Relaxed structures from a DFT study of one Fe atom on free-standing graphene with a six-atom hole (one ring)

They can include metastable forms and reference structures, such as a clean host or a free molecule. Learned potentials proposed many of the starting structures, and made any amorphous part.

A slab (C66Fe), relaxed in r2SCAN+rVV10:
67
Lattice="14.7285 0 0 -7.3642 12.7552 0 0 0 14" pbc="T T F"
Fe 13.862 0.489 0.021
C 3.678 0.696 0.017
C 6.131 0.701 0.018
C 8.571 0.708 0.019
C 11.017 0.724 0.02
C 2.522 1.433 0.018
C 4.904 1.414 0.018
C 7.348 1.414 0.019
C 9.792 1.429 0.02
C 12.211 1.442 0.02
C -0.076 2.731 0.019
C 2.417 2.799 0.02
C 4.885 2.828 0.019
C 7.339 2.838 0.019
C 9.789 2.84 0.02
C 12.236 2.835 0.02
C -1.241 3.516 0.019
C 1.144 3.466 0.019
C 3.655 3.528 0.02
C 6.115 3.545 0.019
C 8.561 3.55 0.019
C 11.013 3.544 0.02
C -1.239 4.938 0.019
C 1.19 4.912 0.019
C 3.659 4.952 0.02
C 6.116 4.961 0.02
C 8.566 4.963 0.019
C 11.027 4.962 0.019
C -0.016 5.644 0.018
C 2.429 5.648 0.019
C -2.468 5.656 0.018
C 4.885 5.672 0.02
C 7.342 5.67 0.019
C 9.803 5.668 0.018
C -2.461 7.071 0.017
C -0.004 7.072 0.018
C 2.449 7.078 0.019
C 4.895 7.093 0.02
C 7.348 7.094 0.018
C 9.813 7.078 0.017
C -3.685 7.779 0.017
C -1.226 7.781 0.017
C 1.22 7.788 0.018
C 3.677 7.811 0.019
C 6.126 7.809 0.019
C 8.581 7.784 0.017
C -3.672 9.198 0.016
C -1.219 9.196 0.016
C 1.228 9.205 0.018
C 6.139 9.245 0.017
C 8.59 9.205 0.015
C 3.696 9.252 0.018
C 7.375 9.837 0.015
C -4.903 9.912 0.015
C -2.45 9.906 0.016
C 0.003 9.909 0.017
C 2.459 9.93 0.018
C 4.925 10.014 0.018
C -4.831 11.281 0.015
C -2.447 11.319 0.016
C 0 11.334 0.017
C 2.458 11.342 0.018
C 4.951 11.438 0.018
C -3.681 12.028 0.016
C -1.225 12.039 0.017
C 1.222 12.048 0.018
C 3.689 12.054 0.018

A slab (C66Fe, net moment 2 μB), relaxed in r2SCAN+rVV10:
67
Lattice="14.7285 0 0 -7.3642 12.7552 0 0 0 14" pbc="T T F"
Fe 0.894 0.501 0.028
C 3.723 0.724 0.025
C 6.165 0.706 0.026
C 8.604 0.699 0.026
C 11.055 0.694 0.025
C 2.534 1.447 0.023
C 4.946 1.428 0.026
C 7.388 1.413 0.027
C 9.83 1.413 0.026
C 12.208 1.432 0.024
C 0.08 2.728 0.025
C 2.502 2.837 0.025
C 4.947 2.84 0.027
C 7.396 2.837 0.027
C 9.849 2.826 0.027
C 12.316 2.799 0.026
C -1.139 3.465 0.026
C 1.247 3.514 0.025
C 3.724 3.545 0.026
C 6.175 3.549 0.027
C 8.619 3.544 0.027
C 11.078 3.527 0.026
C -1.184 4.91 0.026
C 1.245 4.937 0.025
C 3.708 4.962 0.027
C 6.169 4.962 0.028
C 8.618 4.959 0.028
C 11.076 4.951 0.027
C -2.423 5.646 0.026
C 0.021 5.642 0.026
C 2.474 5.655 0.026
C 4.931 5.667 0.027
C 7.393 5.668 0.028
C 9.849 5.67 0.027
C -2.444 7.076 0.026
C 0.009 7.071 0.026
C 2.466 7.069 0.026
C 4.922 7.077 0.027
C 7.386 7.092 0.027
C 9.84 7.091 0.027
C -3.672 7.809 0.026
C -1.214 7.786 0.026
C 1.231 7.779 0.026
C 3.69 7.777 0.026
C 6.152 7.781 0.027
C 8.608 7.806 0.027
C -1.222 9.204 0.026
C 1.224 9.194 0.025
C 3.677 9.196 0.026
C 6.143 9.202 0.026
C 8.596 9.241 0.027
C -3.69 9.25 0.026
C 7.358 9.831 0.027
C -2.453 9.928 0.025
C 0.002 9.907 0.025
C 2.455 9.904 0.025
C 4.908 9.91 0.025
C -4.92 10.012 0.026
C -2.453 11.341 0.025
C 0.005 11.332 0.025
C 2.453 11.317 0.025
C 4.836 11.279 0.024
C -4.948 11.437 0.025
C -1.216 12.046 0.025
C 1.23 12.038 0.026
C 3.686 12.026 0.024
C -3.683 12.053 0.025

A slab (C66Fe, net moment 3 μB), relaxed in r2SCAN+rVV10:
67
Lattice="14.7285 0 0 -7.3642 12.7552 0 0 0 14" pbc="T T F"
C 3.679 0.721 7
C 6.136 0.713 7
C 8.581 0.709 7
C 11.034 0.71 7
C 12.28 1.349 7
C 4.914 1.427 7
C 7.357 1.421 7
C 9.805 1.42 7
C 2.528 1.459 7
C -0.007 2.758 7.001
C 2.455 2.831 7.001
C 4.91 2.843 7
C 7.362 2.844 7
C 9.814 2.833 7
C 12.281 2.77 7
C -1.208 3.487 7.001
C 1.189 3.499 7.001
C 11.052 3.513 7
C 3.684 3.551 7.001
C 6.137 3.557 7
C 8.586 3.55 7
C -1.224 4.923 7.001
C 1.214 4.935 7.001
C 11.048 4.944 7.001
C 3.683 4.972 7.001
C 6.137 4.975 7.001
C 8.587 4.969 7
C -2.455 5.645 7.001
C -0.008 5.645 7.001
C 2.445 5.662 7.001
C 4.906 5.687 7.001
C 7.359 5.685 7.001
C 9.818 5.67 7.001
C -2.459 7.068 7.001
C -0.004 7.071 7.001
C 2.453 7.086 7.001
C 4.91 7.11 7.001
C 7.358 7.111 7.001
C 9.809 7.095 7.001
C -3.687 7.786 7.001
C -1.232 7.782 7.001
C 1.217 7.786 7.001
C 3.679 7.81 7.001
C 6.138 7.832 7.001
C 8.574 7.824 7.001
C -3.684 9.208 7.001
C -1.23 9.201 7.001
C 1.218 9.203 7.001
C 3.683 9.239 7.001
C 6.153 9.268 7.001
C 8.549 9.26 7.001
C -4.917 9.931 7.001
C -2.46 9.914 7.001
C -0.009 9.912 7.001
C 2.443 9.921 7.001
C 4.906 9.978 7.001
C 7.346 10.005 7.001
C -4.841 11.305 7
C -2.452 11.331 7.001
C -0.007 11.335 7.001
C 2.438 11.333 7
C 4.908 11.395 7.001
C -3.691 12.041 7
C -1.232 12.045 7.001
C 1.213 12.044 7
C 3.662 12.039 7
Fe 6.431 12.731 6.999
